Relaxed crystal structures

AgV3O8 (P21/m), relaxed in r2SCAN:
{"group": "P2_1/m", "cell": {"a": 7.245, "b": 3.559, "c": 12.131, "beta": 107.24}, "sites": [["Ag", "2e", 0.1879, 0.25, 0.184], ["V", "2e", 0.6839, 0.25, 0.042], ["V", "2e", 0.7395, 0.25, 0.3078], ["V", "2e", 0.8819, 0.25, 0.5766], ["O", "2e", 0.0456, 0.25, 0.4293], ["O", "2e", 0.1772, 0.25, 0.6742], ["O", "2e", 0.3983, 0.25, 0.9592], ["O", "2e", 0.524, 0.25, 0.2218], ["O", "2e", 0.6914, 0.25, 0.4484], ["O", "2e", 0.7823, 0.25, 0.6794], ["O", "2e", 0.8024, 0.25, 0.9473], ["O", "2e", 0.855, 0.25, 0.1752]]}

BiZn2VO6 (P-1), relaxed in r2SCAN:
{"group": "P-1", "cell": {"a": 5.725, "b": 6.863, "c": 6.897, "alpha": 80.32, "beta": 79.11, "gamma": 80.56}, "sites": [["Bi", "2i", 0.2157, 0.2963, 0.2147], ["Zn", "2i", 0.2762, 0.9082, 0.5885], ["Zn", "2i", 0.2792, 0.3876, 0.6719], ["V", "2i", 0.2284, 0.8052, 0.1148], ["O", "2i", 0.009, 0.3131, 0.8941], ["O", "2i", 0.135, 0.6605, 0.6209], ["O", "2i", 0.1393, 0.9848, 0.279], ["O", "2i", 0.3373, 0.9058, 0.8823], ["O", "2i", 0.3581, 0.1904, 0.494], ["O", "2i", 0.4448, 0.6222, 0.1944]]}

BiZn2VO6 (Pnma), relaxed in r2SCAN:
{"group": "Pnma", "cell": {"a": 12.236, "b": 5.45, "c": 7.885}, "sites": [["Bi", "4c", 0.0943, 0.25, 0.0149], ["Zn", "4c", 0.0957, 0.75, 0.6877], ["Zn", "4c", 0.0841, 0.75, 0.3017], ["V", "4c", 0.1984, 0.25, 0.4767], ["O", "8d", 0.9923, 0.0038, 0.1704], ["O", "8d", 0.118, 0.5101, 0.4924], ["O", "4c", 0.2973, 0.25, 0.6261], ["O", "4c", 0.2542, 0.25, 0.2806]]}

BiMg2VO6 (Pnma), relaxed in r2SCAN:
{"group": "Pnma", "cell": {"a": 12.248, "b": 5.45, "c": 7.909}, "sites": [["Bi", "4c", 0.0924, 0.25, 0.012], ["Mg", "4c", 0.0937, 0.75, 0.6871], ["Mg", "4c", 0.0843, 0.75, 0.3015], ["V", "4c", 0.1985, 0.25, 0.4803], ["O", "8d", 0.9932, 0.0027, 0.1702], ["O", "8d", 0.1173, 0.5087, 0.4933], ["O", "4c", 0.2936, 0.25, 0.6344], ["O", "4c", 0.2588, 0.25, 0.2891]]}
